Relaxed surfaces of Na2Th8N18C5 (R-3m)

Miller indices refer to the conventional cell with roughly a = 4.0 Å, c = 116.8 Å. A slab's termination, or an adsorbate's site, needn't be the most stable one. Unless it was free, the lattice is the bulk crystal's, which may come from another functional.

A (0001) slab (5 C, 18 N, 2 Na and 8 Th atoms), relaxed in r2SCAN:
33
Lattice="3.9771 0 0 -1.9886 3.4443 0 0 0 52.5868" pbc="T T F"
Na 0 0 7.861
N 0 2.296 8.243
C 0 2.296 9.471
N 0 2.296 10.709
Th 0 0 12.227
N 1.989 1.148 12.811
N 0 0 14.583
Th 1.989 1.148 15.166
N 0 2.296 16.666
C 0 2.296 17.895
N 0 2.296 19.124
Th 0 0 20.625
N 1.989 1.148 21.209
N 0 0 22.98
Th 1.989 1.148 23.564
N 0 2.296 25.064
C 0 2.296 26.293
N 0 2.296 27.522
Th 0 0 29.022
N 1.989 1.148 29.606
N 0 0 31.378
Th 1.989 1.148 31.962
N 0 2.296 33.462
C 0 2.296 34.691
N 0 2.296 35.92
Th 0 0 37.42
N 1.989 1.148 38.004
N 0 0 39.776
Th 1.989 1.148 40.36
N 0 2.296 41.878
C 0 2.296 43.116
N 0 2.296 44.344
Na 1.989 1.148 44.726

A (0001) slab (10 C, 36 N, 4 Na and 16 Th atoms), relaxed in r2SCAN with the first 34 atoms held:
66
Lattice="3.9771 0 0 -1.9886 3.4443 0 0 0 91.5318" pbc="T T F"
C 0 2.296 26.293
N 0 2.296 27.522
Th 0 0 29.02
N 1.989 1.148 29.604
N 0 0 31.378
Th 1.989 1.148 31.962
N 0 2.296 33.461
C 0 2.296 34.69
N 0 2.296 35.918
Th 0 0 37.417
N 1.989 1.148 38.001
N 0 0 39.775
Th 1.989 1.148 40.359
N 0 2.296 41.874
C 0 2.296 43.11
N 0 2.296 44.336
Na 1.989 1.148 44.777
Na 0 2.296 46.755
N 1.989 1.148 47.196
C 1.989 1.148 48.421
N 1.989 1.148 49.657
Th 0 2.296 51.173
N 0 0 51.756
N 0 2.296 53.531
Th 0 0 54.114
N 1.989 1.148 55.614
C 1.989 1.148 56.842
N 1.989 1.148 58.071
Th 0 2.296 59.57
N 0 0 60.154
N 0 2.296 61.928
Th 0 0 62.512
N 1.989 1.148 64.01
C 1.989 1.148 65.238
Na 0 0 7.861
N 0 2.296 8.243
C 0 2.296 9.471
N 0 2.296 10.709
Th 0 0 12.227
N 1.989 1.148 12.811
N 0 0 14.583
Th 1.989 1.148 15.166
N 0 2.296 16.666
C 0 2.296 17.895
N 0 2.296 19.124
Th 0 0 20.625
N 1.989 1.148 21.209
N 0 0 22.98
Th 1.989 1.148 23.564
N 0 2.296 25.064
N 1.989 1.148 66.467
Th 0 2.296 67.967
N 0 0 68.551
N 0 2.296 70.323
Th 0 0 70.907
N 1.989 1.148 72.407
C 1.989 1.148 73.636
N 1.989 1.148 74.865
Th 0 2.296 76.365
N 0 0 76.949
N 0 2.296 78.721
Th 0 0 79.305
N 1.989 1.148 80.823
C 1.989 1.148 82.061
N 1.989 1.148 83.289
Na 0 0 83.671
